MgInSe2I (P2/m)

MgInSe2I was built from MgAlSe2I (P2/m; itself a randomly generated crystal) by replacing Al by In.

VASP relaxed the cell in PBEsol, with PBE PAW potentials (Mg, Se, In_d, I), a 450 eV cutoff, Gaussian smearing of 0.02 eV. That geometry also served for G0W0@PBE (VASP). A copy was also relaxed with the machine-learned potential PET-OMat-S+D3(BJ).

Computing times, on virtual CPUs of a shared server
Method | k-points | One run
PBEsol (VASP) | 6×7×4 | 68 s on 1 CPU
r2SCAN (VASP) | 6×7×4 | 5.4 min on 1 CPU
B3LYP (VASP) | 3×4×2 | 2.6 min on 2 CPUs
G0W0@PBE (VASP) | 3×3×2 | 5.7 min on 12 CPUs
PET-OMat-S+D3(BJ) | n/a | under 1 s on 1 CPU
One run is the wall time to compute the 5-atom cell from scratch, at fixed geometry with those k-points, plus any analysis of its bands, orbitals and charges, which differs between methods.

A machine-learned potential finds that this structure, once disturbed, distorts and gains at least 75 meV per atom. The G0W0@PBE gap is rough, as its k-mesh is coarse. Spin-orbit coupling is left out of the properties listed below, though the crystal holds I. The formation energy's elemental references include the I2 molecule.

data_MgInSe2I
_symmetry_space_group_name_H-M 'P2/m'
_symmetry_Int_Tables_number 10
_cell_length_a 4.514
_cell_length_b 3.926
_cell_length_c 8.167
_cell_angle_alpha 90
_cell_angle_beta 101.17
_cell_angle_gamma 90
loop_
_atom_site_label
_atom_site_fract_x
_atom_site_fract_y
_atom_site_fract_z
Mg1 0.5 0.5 0.5
In1 0.5 0 0
Se1 0.32 0.5 0.1799
I1 0 0 0.5

At 0 K, PBEsol finds it unstable against strain.

Band gap (eV): PBEsol gives 0.51, G0W0@PBE gives 1.31
Formation energy (eV/atom): PBEsol gives −0.645, PET-OMat-S+D3(BJ) gives −0.689
Volume per atom (Å³): PBEsol gives 28.40, PET-OMat-S+D3(BJ) gives 28.11
Harmonic-mean electron mass (m_e): PBEsol gives 0.137
Harmonic-mean hole mass (m_e): PBEsol gives 0.44
Highest TO phonon at Γ (cm⁻¹): PBEsol gives 299, PET-OMat-S+D3(BJ) gives 303

In PBEsol the gap is indirect; the valence edge is mainly Se p. The hybrid B3LYP in the program VASP disagrees on the band gap, giving 1.66 eV.